Relaxed crystal structures

LiGa2 (Pmma), relaxed in r2SCAN:
{"group": "Pmma", "cell": {"a": 4.374, "b": 3.363, "c": 6.861}, "sites": [["Li", "2e", 0.25, 0, 0.1934], ["Ga", "2f", 0.25, 0.5, 0.8858], ["Ga", "2e", 0.25, 0, 0.5917]]}

LiGa2 (I4/mmm), relaxed in r2SCAN:
{"group": "I4/mmm", "cell": {"a": 4.014, "c": 13.126}, "sites": [["Li", "4e", 0, 0, 0.1087], ["Ga", "4d", 0, 0.5, 0.25], ["Ga", "4e", 0, 0, 0.394]]}

LiGa2 (Immm), relaxed in r2SCAN:
{"group": "Immm", "cell": {"a": 4.294, "b": 6.436, "c": 7.427}, "sites": [["Li", "2b", 0, 0.5, 0.5], ["Li", "2c", 0.5, 0.5, 0], ["Ga", "8l", 0, 0.2176, 0.168]]}

Li3Ga (Fm-3m), relaxed in PBEsol:
{"group": "Fm-3m", "cell": {"a": 6.291}, "sites": [["Ga", "4a", 0, 0, 0], ["Li", "4b", 0.5, 0.5, 0.5], ["Li", "8c", 0.25, 0.25, 0.25]]}

Li3Ga4 (R3m), relaxed in r2SCAN:
{"group": "R3m", "cell": {"a": 4.299, "c": 20.94}, "sites": [["Ga", "3a", 0, 0, 0], ["Ga", "3a", 0, 0, 0.1269], ["Li", "3a", 0, 0, 0.2481], ["Li", "3a", 0, 0, 0.3793], ["Ga", "3a", 0, 0, 0.5061], ["Ga", "3a", 0, 0, 0.6312], ["Li", "3a", 0, 0, 0.769]]}
